Relaxed surfaces of PdPt9 (P-6m2)

Miller indices refer to the conventional cell with roughly a = 2.8 Å, c = 23.0 Å. A slab's termination, or an adsorbate's site, needn't be the most stable one. Unless it was free, the lattice is the bulk crystal's, which may come from another functional.

A (0001) slab (1 Pd and 9 Pt atoms, net moment 2.9 μB), relaxed in r2SCAN with the first 6 atoms held:
10
Lattice="2.7719 0 0 -1.3859 2.4005 0 0 0 34.9192" pbc="T T F"
Pt 1.386 0.8 11.716
Pt 0 1.6 14.015
Pd 0 0 16.301
Pt 0 1.6 18.587
Pt 1.386 0.8 20.885
Pt 0 0 23.175
Pt 0 1.6 7.124
Pt 0 0 9.437
Pt 0 1.6 25.453
Pt 1.386 0.8 27.768

A (0001) slab (1 Pd and 9 Pt atoms, net moment 2.8 μB), relaxed in r2SCAN with the first 6 atoms held:
10
Lattice="2.7719 0 0 -1.3859 2.4005 0 0 0 34.9509" pbc="T T F"
Pt 1.386 0.8 11.724
Pt 0 0 14.014
Pt 0 1.6 16.301
Pt 1.386 0.8 18.618
Pt 0 1.6 20.936
Pt 0 0 23.223
Pd 0 0 7.163
Pt 0 1.6 9.436
Pt 1.386 0.8 25.501
Pt 0 1.6 27.816

A (10-10) slab (5 Pd and 45 Pt atoms, net moment 14.8 μB), relaxed in r2SCAN with the first 20 atoms held:
50
Lattice="2.7719 0 0 0 22.9567 0 0 0 27.883" pbc="T T F"
Pd 0 0 11.941
Pt 0 6.874 11.941
Pt 0 16.083 11.941
Pt 1.386 2.286 12.741
Pt 1.386 9.161 12.741
Pt 1.386 13.796 12.741
Pt 1.386 20.671 12.741
Pt 0 4.584 13.541
Pt 0 11.478 13.541
Pt 0 18.372 13.541
Pd 1.386 0 14.342
Pt 1.386 6.874 14.342
Pt 1.386 16.083 14.342
Pt 0 2.286 15.142
Pt 0 9.161 15.142
Pt 0 13.796 15.142
Pt 0 20.671 15.142
Pt 1.386 4.584 15.942
Pt 1.386 11.478 15.942
Pt 1.386 18.372 15.942
Pd 0 0 7.376
Pt 1.386 2.392 8.042
Pt 1.386 20.565 8.042
Pt 0 4.682 8.733
Pt 0 18.274 8.733
Pt 1.386 6.933 9.508
Pt 1.386 16.023 9.508
Pd 1.386 0 9.656
Pt 0 9.179 10.306
Pt 0 13.777 10.306
Pt 0 2.318 10.397
Pt 0 20.639 10.397
Pt 1.386 11.478 11.001
Pt 1.386 4.61 11.158
Pt 1.386 18.347 11.158
Pt 0 6.861 16.737
Pt 0 16.096 16.737
Pd 0 0 16.906
Pt 1.386 9.123 17.52
Pt 1.386 13.834 17.52
Pt 1.386 2.347 17.557
Pt 1.386 20.61 17.557
Pt 0 11.478 18.179
Pt 0 4.59 18.395
Pt 0 18.366 18.395
Pt 1.386 6.834 19.189
Pt 1.386 16.122 19.189
Pt 0 9.107 19.93
Pt 0 13.85 19.93
Pt 1.386 11.478 20.458

A (10-11) slab (5 Pd and 45 Pt atoms, net moment 13.7 μB), relaxed in r2SCAN with the first 22 atoms held:
50
Lattice="2.7719 0 0 1.3859 23.0819 0 0 0 27.9661" pbc="T T F"
Pt 1.386 4.144 11.596
Pt 2.772 13.388 11.758
Pd 1.386 22.583 11.915
Pt 1.386 11 12.313
Pt 2.772 20.226 12.473
Pt 2.772 6.337 12.63
Pt 1.386 1.691 12.949
Pt 1.386 17.857 13.03
Pt 2.772 15.496 13.588
Pt 1.386 8.529 13.664
Pt 2.772 3.894 13.983
Pt 1.386 13.139 14.146
Pd 2.772 22.333 14.303
Pt 2.772 10.75 14.7
Pt 1.386 19.976 14.861
Pt 1.386 6.087 15.017
Pt 2.772 1.441 15.336
Pt 2.772 17.607 15.417
Pt 1.386 15.247 15.975
Pt 2.772 8.279 16.051
Pt 1.386 3.644 16.371
Pt 2.772 12.889 16.533
Pd 1.386 23.048 7.37
Pt 2.772 20.604 7.79
Pt 1.386 18.255 8.243
Pt 1.386 2.271 8.279
Pt 2.772 15.933 8.771
Pt 2.772 4.477 9.202
Pt 1.386 13.624 9.31
Pd 2.772 22.806 9.64
Pt 2.772 11.336 9.961
Pt 1.386 20.426 10.141
Pt 1.386 6.635 10.201
Pt 2.772 1.949 10.613
Pt 2.772 18.065 10.66
Pt 2.772 8.822 11.096
Pt 1.386 15.733 11.206
Pd 1.386 21.994 16.831
Pt 1.386 10.545 16.994
Pt 2.772 19.621 17.271
Pt 2.772 5.829 17.39
Pt 1.386 1.141 17.7
Pt 1.386 17.313 17.859
Pt 1.386 8.089 18.369
Pt 2.772 15.004 18.417
Pt 2.772 3.236 18.768
Pt 1.386 12.703 18.964
Pt 2.772 10.347 19.341
Pt 1.386 5.313 19.749
Pt 2.772 7.493 20.542

A (10-12) slab (5 Pd and 45 Pt atoms, net moment 11.3 μB), relaxed in r2SCAN with the first 17 atoms held:
50
Lattice="2.7719 0 0 0 23.4534 0 0 0 26.3373" pbc="T T F"
Pt 0 10.908 11.056
Pd 0 22.471 11.839
Pt 1.386 3.668 11.995
Pt 0 8.312 12.148
Pt 1.386 20.069 12.155
Pt 0 17.656 12.467
Pt 1.386 15.251 12.782
Pt 1.386 1.091 13.091
Pt 0 12.849 13.097
Pt 0 5.745 13.246
Pt 1.386 10.416 13.406
Pd 1.386 21.979 14.189
Pt 0 3.177 14.344
Pt 1.386 7.82 14.498
Pt 0 19.578 14.504
Pt 1.386 17.164 14.817
Pt 0 14.76 15.132
Pd 0 23.395 7.306
Pt 1.386 20.971 7.512
Pt 1.386 4.826 7.581
Pt 0 18.602 7.737
Pt 1.386 16.247 8.029
Pt 1.386 2.144 8.331
Pt 0 13.907 8.355
Pt 0 6.948 8.521
Pt 1.386 11.584 8.768
Pt 1.386 8.975 9.592
Pd 1.386 22.973 9.567
Pt 0 4.17 9.752
Pt 0 20.549 9.846
Pt 1.386 18.153 10.126
Pt 0 15.784 10.435
Pt 0 1.578 10.752
Pt 1.386 13.4 10.786
Pt 1.386 6.328 10.885
Pt 0 0.641 15.366
Pt 1.386 12.393 15.438
Pt 1.386 5.193 15.604
Pt 0 9.989 15.68
Pt 0 7.374 16.738
Pd 0 21.304 16.724
Pt 1.386 2.632 16.875
Pt 1.386 18.947 16.874
Pt 0 16.598 17.223
Pt 1.386 14.249 17.549
Pt 1.386 0.031 17.551
Pt 0 11.9 17.836
Pt 0 4.644 17.988
Pt 1.386 9.512 18.012
Pt 1.386 6.774 18.914
